Relaxed structures from a DFT study of the coincidence interface of RuAl(110) with O-terminated α-quartz SiO2(0001)

They can include metastable forms and reference structures, such as a clean host or a free molecule. Learned potentials proposed many of the starting structures, and made any amorphous part.

A slab (Al40O72Ru40Si30), relaxed in r2SCAN with the first 18 atoms held:
182
Lattice="0 8.4365 0 -14.9137 0 0 0 0 30.2904" pbc="T T F"
Si -10.472 2.587 23.124
Si -5.501 2.587 23.124
Si -0.53 2.587 23.124
Si -12.958 6.805 23.124
Si -7.987 6.805 23.124
Si -3.015 6.805 23.124
O -11.948 2.351 23.763
O -6.977 2.351 23.763
O -2.006 2.351 23.763
O -14.434 6.57 23.763
O -9.462 6.57 23.763
O -4.491 6.57 23.763
O -14.434 3.084 24.29
O -9.462 3.084 24.29
O -4.491 3.084 24.29
O -11.948 7.302 24.29
O -6.977 7.302 24.29
O -2.006 7.302 24.29
Ru -0.149 0.547 7.049
Ru -9.101 0.562 7
Al -10.595 2.662 7.009
Al -7.606 2.671 7.032
Al -4.633 2.671 7.036
Al -1.627 2.675 7.044
Ru -12.075 4.769 7.037
Ru -9.105 4.774 7.036
Ru -6.12 4.787 7.03
Al -13.555 6.883 7.016
Al -10.59 6.887 7.034
Al -7.619 6.89 7.004
Al -4.623 6.895 7.042
Al -1.651 6.877 7.032
Ru -12.085 0.556 7.052
Ru -6.116 0.56 7.052
Ru -3.129 0.571 7.053
Al -13.572 2.658 7.054
Ru -3.136 4.782 7.055
Ru -0.14 4.774 7.058
Al -10.569 0.544 9.131
Al -7.632 0.567 9.134
Ru -12.061 2.654 9.125
Ru -9.12 2.676 9.095
Ru -6.11 2.671 9.12
Ru -3.13 2.66 9.117
Ru -0.148 2.65 9.139
Al -7.588 4.771 9.15
Al -4.644 4.78 9.147
Ru -12.087 6.875 9.117
Ru -9.084 6.873 9.104
Ru -6.144 6.893 9.107
Ru -3.134 6.883 9.128
Ru -0.135 6.874 9.095
Al -1.636 0.546 9.159
Al -13.59 0.551 9.176
Al -4.61 0.554 9.167
Al -13.552 4.756 9.155
Al -10.609 4.776 9.163
Al -1.638 4.763 9.171
Al -7.7 2.635 11.124
Al -1.518 6.803 11.129
Al -10.528 6.893 11.143
Al -4.756 6.87 11.129
Ru -12.062 0.517 11.249
Al -13.487 2.649 11.169
Al -4.529 2.641 11.17
Al -1.709 2.71 11.188
Ru -9.084 4.78 11.233
Al -13.641 6.893 11.188
Ru -9.104 0.552 11.266
Ru -6.126 0.601 11.26
Al -10.583 2.657 11.252
Ru -0.098 4.715 11.298
Ru -12.108 4.819 11.349
Ru -3.172 4.816 11.292
Al -7.61 6.903 11.251
Ru -3.086 0.442 11.386
Ru -0.216 0.625 11.358
Ru -6.093 4.707 11.362
Ru -3.109 7.063 13.028
Ru -6.192 2.879 13.117
Al -13.467 0.308 13.181
Al -4.762 0.828 13.244
Ru -0.107 2.516 13.191
Al -10.479 4.472 13.22
Al -1.621 4.754 13.21
Ru -12.013 6.729 13.177
Al -7.6 0.348 13.287
Al -10.601 0.798 13.297
Ru -3.083 2.639 13.312
Al -7.708 5.137 13.253
Ru -0.245 6.9 13.321
Ru -8.838 2.649 13.367
Ru -12.252 2.671 13.362
Ru -9.361 6.918 13.368
Ru -5.905 6.901 13.371
Al -13.758 4.826 13.656
Al -4.391 4.785 13.659
Al -1.662 0.585 13.976
O -7.39 4.021 14.639
O -13.627 1.321 14.681
O -2.777 4.362 14.727
O -0.462 5.18 14.744
O -10.791 5.539 14.669
O -5.163 0.056 14.802
O -8.045 1.247 14.816
O -10.181 8.315 14.808
O -12.783 4.007 14.959
O -5.372 5.538 14.999
O -2.926 1.302 15.083
O -0.566 8.112 15.107
Si -14.229 0.367 15.909
Si -9.035 0.437 15.854
Si -4.032 0.414 15.934
Si -6.422 4.614 15.859
Si -1.557 4.572 15.861
Si -11.581 4.676 15.853
O -0.785 3.286 16.385
O -10.512 3.648 16.449
O -3.201 7.57 16.41
O -13.053 7.817 16.376
O -5.536 3.446 16.489
O -8.117 7.728 16.477
O -7.336 5.339 16.943
O -9.779 1.259 16.993
O -12.269 5.481 17.029
O -2.153 5.373 17.086
O -14.804 1.08 17.206
O -4.741 1.115 17.176
Si -10.355 2.598 17.698
Si -7.862 6.687 17.7
Si -2.871 6.687 17.737
Si -12.823 6.849 17.686
Si -5.383 2.472 17.79
Si -0.487 2.465 17.779
O -11.812 2.355 18.324
O -6.843 2.241 18.401
O -9.27 6.442 18.42
O -14.245 6.594 18.372
O -1.898 2.256 18.484
O -4.263 6.384 18.458
O -14.282 3.162 18.687
O -6.721 7.244 18.669
O -11.705 7.419 18.672
O -1.805 7.374 18.705
O -9.284 3.133 18.753
O -4.35 3.117 18.822
Si -12.866 2.885 19.466
Si -7.873 2.861 19.518
Si -5.344 7.031 19.511
Si -10.332 7.084 19.493
Si -0.405 7.107 19.498
Si -2.938 2.867 19.587
O -4.85 0.03 20.038
O -9.792 0.053 20.041
O -7.327 4.275 20.042
O -14.842 0.075 20.089
O -12.353 4.283 20.052
O -2.402 4.288 20.086
O -12.995 1.775 20.607
O -0.545 5.986 20.626
O -8.012 1.802 20.702
O -10.543 6.015 20.657
O -5.524 6.004 20.714
O -3.072 1.796 20.755
Si -13.912 0.633 21.316
Si -8.944 0.627 21.324
Si -4.01 0.606 21.333
Si -11.458 4.842 21.311
Si -6.468 4.837 21.326
Si -1.478 4.85 21.319
O -10.528 3.66 21.866
O -5.54 3.653 21.872
O -0.562 3.655 21.864
O -12.991 7.88 21.866
O -8.02 7.879 21.876
O -3.069 7.866 21.87
O -14.866 1.228 22.443
O -9.937 1.215 22.424
O -5.002 1.193 22.434
O -12.425 5.431 22.432
O -7.457 5.427 22.428
O -2.435 5.446 22.443

A slab (Al41O72Ru41Si30), relaxed in r2SCAN with the first 18 atoms held:
184
Lattice="0 8.4365 0 -14.9137 0 0 0 0 30.2904" pbc="T T F"
Si -10.472 2.587 23.124
Si -5.501 2.587 23.124
Si -0.53 2.587 23.124
Si -12.958 6.805 23.124
Si -7.987 6.805 23.124
Si -3.015 6.805 23.124
O -11.948 2.351 23.763
O -6.977 2.351 23.763
O -2.006 2.351 23.763
O -14.434 6.57 23.763
O -9.462 6.57 23.763
O -4.491 6.57 23.763
O -14.434 3.084 24.29
O -9.462 3.084 24.29
O -4.491 3.084 24.29
O -11.948 7.302 24.29
O -6.977 7.302 24.29
O -2.006 7.302 24.29
Ru -12.802 0.966 6.724
Al -11.276 3.064 6.741
Ru -12.784 5.179 6.734
Ru -6.782 0.945 6.771
Ru -3.835 0.948 6.83
Ru -9.777 0.954 6.759
Ru -0.903 0.953 6.765
Al -8.271 3.048 6.781
Al -14.321 3.065 6.757
Al -5.32 3.052 6.796
Al -2.367 3.074 6.814
Ru -9.76 5.173 6.774
Ru -6.804 5.164 6.825
Ru -3.872 5.164 6.794
Ru -0.882 5.17 6.765
Al -14.299 7.288 6.775
Al -11.279 7.286 6.775
Al -8.276 7.287 6.794
Al -5.322 7.279 6.825
Al -2.384 7.266 6.791
Al -14.318 0.964 8.823
Al -11.304 0.955 8.807
Ru -12.801 3.083 8.796
Ru -9.785 3.061 8.836
Al -14.274 5.186 8.834
Al -11.264 5.179 8.828
Ru -12.79 7.281 8.841
Al -8.264 0.95 8.857
Al -5.336 0.94 8.935
Al -2.327 0.962 8.941
Ru -3.855 3.041 8.909
Ru -6.792 3.07 8.887
Ru -0.869 3.092 8.893
Al -8.317 5.163 8.94
Al -2.386 5.173 8.875
Ru -6.815 7.25 8.907
Ru -9.776 7.283 8.866
Ru -3.838 7.295 8.917
Ru -0.891 7.275 8.857
Al -5.317 5.168 8.961
Al -11.368 3.015 10.811
Al -14.352 7.279 10.848
Ru -12.824 0.956 10.884
Ru -9.786 0.957 10.917
Al -8.23 3.005 10.903
Al -14.233 3.067 10.948
Al -11.271 7.286 10.874
Ru -6.81 0.917 11.027
Al -2.406 3.037 10.955
Ru -12.784 5.175 10.966
Ru -0.824 5.153 10.991
Al -8.258 7.249 11.009
Al -5.358 7.235 11.001
Al -2.316 7.29 11.012
Ru -3.827 0.915 11.073
Ru -0.821 0.977 11.067
Al -5.319 3.047 11.061
Ru -9.848 5.106 11.104
Ru -6.844 5.134 11.085
Ru -3.804 5.166 11.054
Ru -9.874 3.207 12.791
Al -11.328 0.985 12.873
Ru -12.828 7.359 12.861
Al -8.314 0.835 13.004
Al -5.379 1.209 13.031
Ru -0.873 3.091 12.968
Ru -12.656 3.167 13.031
Al -2.315 5.373 13.024
Ru -9.846 7.306 12.994
Ru -3.924 7.291 13.043
Al -5.295 4.945 13.062
Ru -14.25 5.293 13.085
Al -2.321 0.857 13.189
Al -14.171 1.085 13.164
Ru -7.061 3.037 13.158
Ru -3.624 3.028 13.209
Al -8.306 5.34 13.229
Ru -6.642 7.23 13.226
Ru -0.712 7.324 13.236
Al -11.39 5.31 13.266
O -5.097 0.114 14.462
O -2.272 4.371 14.54
O -8.372 1.472 14.676
O -7.738 4.364 14.669
O -5.641 5.766 14.662
O -3.004 1.496 14.785
O -14.133 1.315 15.031
Al -11.791 7.408 15.039
Al -14.255 3.157 15.119
O -11.346 5.654 15.125
O -10.186 8.091 15.147
O -14.754 4.971 15.218
O -0.64 7.573 15.262
O -12.545 3.338 15.42
Si -4.048 0.582 15.68
Si -6.566 4.875 15.711
Si -9.025 0.573 15.866
Si -1.329 4.663 15.852
Si -14.522 0.072 16.016
Si -11.701 4.474 16.195
O -3.278 7.77 16.342
O -0.726 3.175 16.446
O -5.647 3.726 16.355
O -13.048 7.677 16.406
O -7.891 8.087 16.527
O -4.867 1.344 16.819
O -10.347 3.862 16.761
O -2.157 5.467 16.946
O -7.31 5.625 16.896
O -9.806 1.35 17.022
O -12.568 5.217 17.329
O -0.089 0.81 17.359
Si -5.462 2.654 17.578
Si -2.943 6.777 17.596
Si -7.832 6.934 17.679
Si -10.312 2.636 17.84
Si -12.932 6.692 17.847
Si -0.561 2.269 17.879
O -6.884 2.355 18.266
O -4.343 6.425 18.301
O -9.302 6.663 18.282
O -11.817 2.375 18.355
O -14.41 6.672 18.39
O -2.018 2.234 18.468
O -14.325 2.99 18.715
O -4.409 3.165 18.678
O -11.774 7.362 18.695
O -1.943 7.407 18.682
O -6.769 7.336 18.794
O -9.31 3.062 18.989
Si -12.889 2.834 19.505
Si -7.806 2.835 19.542
Si -3.062 2.896 19.545
Si -5.329 7.034 19.479
Si -10.338 7.105 19.469
Si -0.579 7.157 19.532
O -4.788 0.008 20.016
O -9.851 0.066 20.076
O -0.062 0.103 20.14
O -12.442 4.249 20.104
O -7.279 4.247 20.072
O -2.471 4.294 20.05
O -10.518 5.936 20.54
O -12.997 1.701 20.617
O -0.653 5.997 20.618
O -7.867 1.693 20.658
O -3.173 1.857 20.74
O -5.449 5.972 20.663
Si -13.958 0.603 21.332
Si -8.909 0.622 21.311
Si -4.022 0.609 21.337
Si -11.455 4.827 21.293
Si -6.414 4.846 21.329
Si -1.551 4.823 21.305
O -0.609 3.637 21.836
O -13.036 7.836 21.831
O -10.532 3.651 21.855
O -5.494 3.657 21.878
O -8.032 7.843 21.855
O -3.046 7.896 21.883
O -9.875 1.249 22.409
O -5.029 1.176 22.436
O -7.402 5.445 22.426
O -2.489 5.427 22.437
O -12.377 5.456 22.424
O -14.863 1.22 22.477

A slab (Al41O72Ru41Si30), relaxed in r2SCAN with the first 18 atoms held:
184
Lattice="0 8.4365 0 -14.9137 0 0 0 0 30.2904" pbc="T T F"
Si -10.472 2.587 23.124
Si -5.501 2.587 23.124
Si -0.53 2.587 23.124
Si -12.958 6.805 23.124
Si -7.987 6.805 23.124
Si -3.015 6.805 23.124
O -11.948 2.351 23.763
O -6.977 2.351 23.763
O -2.006 2.351 23.763
O -14.434 6.57 23.763
O -9.462 6.57 23.763
O -4.491 6.57 23.763
O -14.434 3.084 24.29
O -9.462 3.084 24.29
O -4.491 3.084 24.29
O -11.948 7.302 24.29
O -6.977 7.302 24.29
O -2.006 7.302 24.29
Ru -12.758 0.931 6.757
Ru -9.743 0.919 6.783
Ru -6.756 0.912 6.796
Ru -3.804 0.921 6.84
Ru -0.854 0.924 6.785
Al -14.26 3.034 6.808
Al -11.244 3.031 6.787
Al -8.237 3.018 6.821
Al -5.302 3.022 6.838
Al -2.327 3.042 6.829
Ru -12.74 5.145 6.764
Ru -9.727 5.135 6.795
Ru -6.773 5.133 6.843
Ru -3.836 5.131 6.804
Ru -0.837 5.137 6.782
Al -5.286 7.248 6.835
Al -2.345 7.238 6.804
Al -14.256 7.255 6.794
Al -11.242 7.252 6.796
Al -8.244 7.252 6.808
Al -14.275 0.938 8.85
Al -11.262 0.926 8.843
Al -8.236 0.921 8.885
Al -5.302 0.917 8.947
Al -2.291 0.933 8.946
Ru -9.751 3.024 8.878
Ru -6.776 3.043 8.939
Ru -3.817 3.014 8.923
Ru -12.742 3.053 8.862
Ru -0.831 3.064 8.913
Al -11.226 5.149 8.859
Al -2.349 5.147 8.881
Al -14.233 5.153 8.852
Ru -6.778 7.225 8.92
Ru -0.852 7.246 8.87
Ru -12.753 7.253 8.866
Ru -9.74 7.257 8.878
Ru -3.805 7.268 8.927
Al -8.282 5.134 8.956
Al -5.28 5.138 8.964
Ru -12.779 0.95 10.915
Ru -9.749 0.906 10.948
Al -11.23 3.019 10.933
Al -14.315 7.26 10.864
Al -11.228 7.252 10.894
Ru -6.782 0.906 11.035
Al -14.205 3.037 10.971
Al -8.294 3.016 11.003
Al -2.372 3.013 10.97
Ru -12.761 5.133 10.995
Ru -0.787 5.128 11.004
Al -8.223 7.214 11.029
Al -5.325 7.217 11.012
Al -2.28 7.263 11.017
Ru -3.789 0.888 11.079
Ru -0.791 0.949 11.076
Al -5.273 3.018 11.07
Ru -9.805 5.132 11.063
Ru -6.793 5.1 11.088
Ru -3.767 5.144 11.058
Al -11.316 0.94 12.909
Ru -12.791 7.298 12.862
Al -8.227 0.754 13.024
Al -5.338 1.168 13.034
Ru -0.842 3.064 12.983
Al -2.283 5.341 13.029
Ru -9.821 7.29 13.042
Ru -3.88 7.268 13.05
Ru -9.797 2.96 13.093
Ru -6.982 3.023 13.135
Ru -12.64 3.128 13.051
Al -5.245 4.926 13.071
Ru -14.234 5.273 13.114
Al -8.305 5.294 13.146
Al -2.287 0.841 13.202
Al -14.149 1.039 13.165
Ru -3.592 3.003 13.225
Al -11.273 5.208 13.193
Ru -6.6 7.201 13.235
Ru -0.694 7.297 13.239
O -5.06 0.082 14.472
O -8.53 1.517 14.643
O -7.744 4.348 14.62
O -2.257 4.353 14.555
O -5.637 5.742 14.66
O -2.977 1.479 14.797
O -14.118 1.282 15.029
Al -11.789 7.331 15.033
Al -14.247 3.122 15.13
O -11.307 5.58 15.068
O -14.735 4.944 15.229
O -10.191 8.013 15.196
O -0.629 7.545 15.273
O -12.539 3.3 15.431
Si -4.025 0.571 15.691
Si -6.594 4.866 15.687
Si -9.078 0.566 15.87
Si -1.312 4.644 15.863
Si -14.509 0.045 16.02
Si -11.675 4.44 16.176
O -5.696 3.721 16.367
O -13.036 7.646 16.402
O -3.258 7.765 16.363
O -0.715 3.151 16.453
O -7.876 8.149 16.509
O -4.86 1.348 16.809
O -10.325 3.832 16.756
O -7.355 5.657 16.833
O -9.854 1.318 17.041
O -2.137 5.452 16.957
O -12.521 5.215 17.304
O -0.065 0.793 17.363
Si -5.465 2.647 17.579
Si -2.921 6.763 17.608
Si -7.826 6.969 17.643
Si -12.912 6.674 17.846
Si -0.553 2.248 17.888
Si -10.318 2.622 17.855
O -6.875 2.331 18.284
O -4.32 6.409 18.312
O -9.291 6.704 18.262
O -11.826 2.386 18.368
O -14.39 6.641 18.394
O -2.014 2.212 18.468
O -14.33 2.985 18.729
O -4.399 3.167 18.664
O -11.769 7.358 18.702
O -1.918 7.396 18.688
O -6.744 7.332 18.752
O -9.305 3.042 18.993
Si -12.894 2.844 19.52
Si -3.056 2.892 19.539
Si -5.321 7.03 19.47
Si -10.326 7.112 19.464
Si -0.554 7.145 19.534
Si -7.801 2.825 19.551
O -4.785 0.005 20.01
O -2.457 4.288 20.04
O -9.851 0.072 20.082
O -0.035 0.097 20.13
O -7.279 4.244 20.069
O -12.444 4.265 20.103
O -10.496 5.929 20.524
O -12.993 1.716 20.637
O -0.639 5.994 20.627
O -7.863 1.693 20.676
O -3.178 1.86 20.738
O -5.461 5.976 20.658
Si -13.952 0.606 21.337
Si -8.909 0.622 21.319
Si -4.024 0.609 21.335
Si -11.443 4.833 21.288
Si -6.417 4.846 21.328
Si -1.547 4.822 21.304
O -10.531 3.647 21.849
O -0.607 3.637 21.837
O -13.029 7.841 21.836
O -5.494 3.66 21.879
O -8.031 7.839 21.852
O -3.047 7.899 21.884
O -9.875 1.245 22.418
O -5.033 1.176 22.432
O -7.405 5.443 22.426
O -2.492 5.428 22.429
O -12.361 5.465 22.421
O -14.871 1.217 22.473

A slab (Al42O72Ru42Si30), relaxed in r2SCAN with the first 18 atoms held:
186
Lattice="0 8.4365 0 -14.9137 0 0 0 0 30.2904" pbc="T T F"
Si -10.472 2.587 23.124
Si -5.501 2.587 23.124
Si -0.53 2.587 23.124
Si -12.958 6.805 23.124
Si -7.987 6.805 23.124
Si -3.015 6.805 23.124
O -11.948 2.351 23.763
O -6.977 2.351 23.763
O -2.006 2.351 23.763
O -14.434 6.57 23.763
O -9.462 6.57 23.763
O -4.491 6.57 23.763
O -14.434 3.084 24.29
O -9.462 3.084 24.29
O -4.491 3.084 24.29
O -11.948 7.302 24.29
O -6.977 7.302 24.29
O -2.006 7.302 24.29
Ru -10.097 0.84 6.518
Ru -13.162 0.852 6.497
Al -14.678 2.946 6.535
Al -11.624 2.956 6.488
Ru -13.172 5.059 6.466
Ru -10.092 5.062 6.47
Al -14.698 7.175 6.525
Al -11.644 7.167 6.455
Al -8.567 7.165 6.51
Ru -7.086 0.834 6.604
Ru -1.252 0.845 6.586
Al -8.57 2.945 6.565
Al -5.63 2.951 6.633
Al -2.714 2.95 6.621
Ru -7.099 5.05 6.589
Ru -1.231 5.047 6.586
Ru -4.159 5.053 6.602
Al -5.619 7.153 6.588
Al -2.685 7.16 6.589
Ru -4.169 0.833 6.667
Al -11.623 5.067 8.497
Ru -13.167 7.174 8.529
Ru -10.127 7.185 8.515
Al -14.655 0.853 8.643
Al -11.635 0.853 8.576
Ru -10.109 2.947 8.572
Ru -13.141 2.966 8.554
Al -14.626 5.07 8.644
Al -8.642 5.056 8.64
Al -8.6 0.85 8.677
Ru -4.171 2.925 8.747
Ru -7.117 2.961 8.713
Ru -1.214 2.972 8.689
Al -5.612 5.055 8.726
Al -2.696 5.06 8.738
Ru -7.117 7.165 8.651
Ru -4.132 7.189 8.696
Ru -1.216 7.167 8.699
Al -5.67 0.844 8.808
Al -2.662 0.848 8.803
Al -11.634 2.915 10.506
Al -11.697 7.204 10.451
Al -8.683 7.113 10.565
Ru -13.139 0.846 10.691
Al -14.614 2.94 10.673
Al -8.658 2.963 10.696
Ru -13.097 5.055 10.701
Ru -10.232 5.104 10.684
Al -5.542 7.124 10.686
Al -14.624 7.172 10.699
Ru -10.112 0.81 10.752
Al -2.702 2.921 10.809
Ru -7.137 5.073 10.815
Ru -4.174 0.815 10.947
Ru -1.154 0.846 10.919
Al -5.614 2.923 10.878
Ru -4.128 5.029 10.888
Ru -1.132 5.064 10.88
Al -2.671 7.17 10.886
Ru -7.202 0.78 10.984
Ru -13.03 3.079 12.62
Ru -10.29 7.206 12.581
Ru -7.161 7.217 12.647
Ru -10.286 3.025 12.659
Al -8.756 5.018 12.742
Ru -12.965 7.188 12.706
Al -11.672 0.936 12.754
Ru -1.167 3.007 12.813
Al -14.448 0.936 12.948
Ru -7.256 2.932 12.855
Al -5.655 4.892 12.905
Ru -14.384 5.197 12.917
Al -2.667 5.313 12.901
Al -2.64 0.687 13.01
Ru -4.417 7.158 12.96
Al -5.688 1.022 13.077
Ru -3.938 2.906 13.057
Ru -0.987 7.202 13.059
Al -8.816 0.949 13.201
Al -11.608 5.058 13.179
Ru -8.748 6.961 14.33
O -2.407 4.281 14.378
O -5.199 0.031 14.524
O -3.107 1.419 14.628
O -5.752 5.455 14.596
O -14.281 1.219 14.799
Al -14.305 3.082 14.941
Al -9.296 3.147 14.905
O -7.607 3.63 15.042
O -14.873 4.886 15.036
O -11.61 5.393 15.023
Al -11.916 7.201 14.95
O -9.07 1.376 15.093
O -0.735 7.493 15.095
Si -4.089 0.54 15.632
Si -1.438 4.572 15.682
Si -14.627 -0.001 15.85
Si -6.521 4.631 15.758
O -10.475 7.702 15.809
O -12.861 3.17 15.884
Si -11.863 4.327 16.233
Si -9.383 0.334 16.301
O -0.844 3.098 16.295
O -13.176 7.571 16.302
O -3.277 7.763 16.311
O -10.357 3.558 16.477
O -8.019 7.935 16.54
O -5.431 3.821 16.602
O -4.846 1.337 16.801
O -2.209 5.407 16.799
O -7.455 5.498 16.764
O -0.129 0.774 17.203
O -12.268 5.292 17.441
Si -2.915 6.725 17.513
O -9.856 1.171 17.557
Si -0.603 2.236 17.736
Si -5.4 2.595 17.665
Si -7.837 6.759 17.703
Si -12.88 6.742 17.813
Si -10.315 2.648 17.959
O -6.889 2.33 18.243
O -4.279 6.381 18.293
O -2.028 2.194 18.411
O -11.82 2.629 18.426
O -14.328 6.591 18.409
O -9.287 6.581 18.373
O -14.384 2.959 18.609
O -1.869 7.318 18.573
O -11.762 7.503 18.649
O -6.702 7.198 18.714
O -4.427 2.998 18.86
O -9.234 3.333 18.871
Si -13.023 2.88 19.519
Si -7.784 2.891 19.506
Si -5.261 7.002 19.456
Si -10.392 7.092 19.485
Si -0.547 7.096 19.489
Si -2.994 2.815 19.581
O -4.775 0.007 19.975
O -7.187 4.267 20.042
O -0.082 0.058 20.105
O -2.442 4.236 20.057
O -9.881 0.007 20.15
O -12.675 4.266 20.222
O -13.047 1.658 20.533
O -10.67 5.886 20.483
O -7.985 1.737 20.585
O -0.659 5.973 20.604
O -5.39 5.989 20.679
O -3.039 1.77 20.775
Si -13.99 0.571 21.301
Si -8.919 0.62 21.329
Si -4.008 0.59 21.321
Si -11.554 4.79 21.311
Si -1.548 4.81 21.311
Si -6.367 4.868 21.334
O -10.593 3.608 21.806
O -0.589 3.641 21.844
O -13.051 7.814 21.809
O -5.472 3.675 21.897
O -7.991 7.88 21.87
O -3.067 7.856 21.865
O -14.868 1.222 22.449
O -9.866 1.243 22.438
O -5.03 1.194 22.385
O -2.485 5.42 22.44
O -7.404 5.461 22.387
O -12.367 5.432 22.507

A slab (Al42O72Ru42Si30), relaxed in r2SCAN with the first 18 atoms held:
186
Lattice="0 8.4365 0 -14.9137 0 0 0 0 30.2904" pbc="T T F"
Si -10.472 2.587 23.124
Si -5.501 2.587 23.124
Si -0.53 2.587 23.124
Si -12.958 6.805 23.124
Si -7.987 6.805 23.124
Si -3.015 6.805 23.124
O -11.948 2.351 23.763
O -6.977 2.351 23.763
O -2.006 2.351 23.763
O -14.434 6.57 23.763
O -9.462 6.57 23.763
O -4.491 6.57 23.763
O -14.434 3.084 24.29
O -9.462 3.084 24.29
O -4.491 3.084 24.29
O -11.948 7.302 24.29
O -6.977 7.302 24.29
O -2.006 7.302 24.29
Ru -13.127 0.948 6.497
Ru -10.064 0.934 6.493
Al -14.645 3.049 6.535
Al -11.582 3.048 6.484
Al -8.53 3.045 6.544
Ru -13.121 5.16 6.491
Ru -10.052 5.16 6.474
Al -11.612 7.269 6.497
Al -8.536 7.264 6.528
Ru -7.049 0.936 6.554
Ru -4.118 0.935 6.647
Ru -1.2 0.931 6.592
Al -5.589 3.043 6.621
Al -2.665 3.048 6.628
Ru -7.054 5.151 6.585
Ru -4.128 5.15 6.624
Ru -1.197 5.153 6.605
Al -14.625 7.267 6.587
Al -5.574 7.262 6.62
Al -2.669 7.259 6.641
Al -11.614 0.934 8.543
Ru -13.108 3.058 8.547
Al -11.567 5.154 8.514
Ru -10.09 7.269 8.545
Al -14.606 0.934 8.648
Al -8.555 0.934 8.607
Ru -10.061 3.036 8.559
Al -8.591 5.149 8.643
Ru -13.092 7.25 8.616
Al -5.617 0.93 8.748
Ru -7.08 3.046 8.692
Ru -4.131 3.023 8.742
Ru -1.167 3.066 8.699
Al -14.58 5.163 8.656
Ru -7.084 7.249 8.664
Ru -1.177 7.251 8.715
Al -2.612 0.935 8.772
Al -5.59 5.151 8.751
Al -2.669 5.154 8.757
Ru -4.122 7.272 8.76
Al -11.605 3.025 10.485
Ru -10.11 0.944 10.621
Al -8.641 7.246 10.622
Al -11.548 7.286 10.627
Ru -13.084 0.93 10.691
Al -14.546 3.036 10.688
Al -8.578 3.054 10.712
Ru -13.044 5.155 10.722
Ru -10.167 5.161 10.674
Al -14.6 7.265 10.709
Ru -7.135 0.914 10.806
Al -2.674 3.031 10.8
Ru -7.112 5.161 10.833
Al -5.645 7.247 10.835
Ru -4.1 0.901 10.887
Ru -1.108 0.945 10.916
Al -5.601 3.033 10.88
Ru -4.117 5.139 10.915
Ru -1.088 5.144 10.88
Al -2.628 7.251 10.896
Ru -12.926 3.141 12.644
Al -11.573 0.905 12.729
Al -8.783 1.089 12.728
Ru -10.289 3.105 12.663
Al -8.676 5.075 12.734
Ru -13.006 7.263 12.714
Ru -10.038 7.281 12.742
Al -5.551 1.103 12.838
Ru -1.123 3.065 12.8
Al -5.687 5.011 12.919
Ru -14.351 5.22 12.923
Al -2.614 5.378 12.896
Ru -7.407 7.427 12.937
Al -2.595 0.783 13.003
Al -14.394 1.017 12.952
Ru -7.178 2.942 12.958
Ru -4.319 7.247 12.97
Ru -0.958 7.275 13.047
Ru -3.881 3.007 13.054
Al -11.529 5.222 13.118
O -2.416 4.352 14.389
O -5.103 0.036 14.545
O -5.783 5.601 14.61
Ru -7.086 0.591 14.664
O -3.053 1.47 14.655
O -14.274 1.261 14.808
Al -14.321 3.119 14.942
Al -9.291 3.13 14.887
Al -11.953 7.219 14.916
O -7.701 3.882 15.008
O -14.876 4.924 15.049
O -11.588 5.424 14.995
O -0.726 7.529 15.089
O -8.84 1.443 15.292
O -10.432 7.771 15.513
Si -3.999 0.594 15.664
Si -1.441 4.615 15.694
Si -14.62 0.034 15.847
Si -6.534 4.749 15.769
O -12.862 3.203 15.851
Si -11.849 4.35 16.193
Si -9.416 0.273 16.278
O -0.855 3.133 16.302
O -13.168 7.601 16.303
O -3.21 7.826 16.364
O -10.374 3.531 16.45
O -5.457 3.81 16.501
O -8.003 8.012 16.669
O -4.87 1.354 16.781
O -2.218 5.437 16.819
O -7.348 5.549 16.9
O -0.132 0.799 17.204
O -12.265 5.309 17.407
O -10.091 1.064 17.485
Si -2.92 6.746 17.55
Si -5.401 2.645 17.628
Si -0.615 2.258 17.736
Si -12.896 6.742 17.802
Si -7.838 6.794 17.781
Si -10.377 2.58 17.912
O -6.872 2.35 18.223
O -4.323 6.425 18.272
O -2.046 2.191 18.4
O -11.865 2.663 18.415
O -14.354 6.588 18.382
O -9.326 6.591 18.36
O -14.416 2.984 18.63
O -1.892 7.31 18.639
O -11.797 7.493 18.671
O -4.414 3.066 18.805
O -9.25 3.214 18.809
O -6.749 7.25 18.835
Si -13.045 2.903 19.526
Si -7.798 2.87 19.484
Si -5.275 7.012 19.485
Si -10.417 7.098 19.492
Si -0.537 7.092 19.502
Si -3.001 2.841 19.564
O -4.762 0.004 20.001
O -7.243 4.261 20.037
O -2.424 4.254 20.038
O -9.888 0.014 20.144
O -0.059 0.055 20.102
O -12.687 4.288 20.228
O -13.051 1.679 20.54
O -10.667 5.89 20.495
O -7.966 1.717 20.569
O -0.625 5.969 20.62
O -5.383 5.951 20.67
O -3.071 1.806 20.763
Si -13.98 0.578 21.305
Si -8.916 0.618 21.322
Si -3.996 0.602 21.336
Si -11.557 4.793 21.316
Si -1.538 4.813 21.309
Si -6.391 4.851 21.321
O -10.598 3.607 21.804
O -0.592 3.636 21.842
O -13.039 7.821 21.813
O -5.498 3.651 21.875
O -7.996 7.874 21.867
O -3.043 7.877 21.877
O -14.87 1.22 22.449
O -9.857 1.25 22.431
O -5.02 1.188 22.407
O -2.489 5.425 22.425
O -7.406 5.461 22.384
O -12.366 5.431 22.515
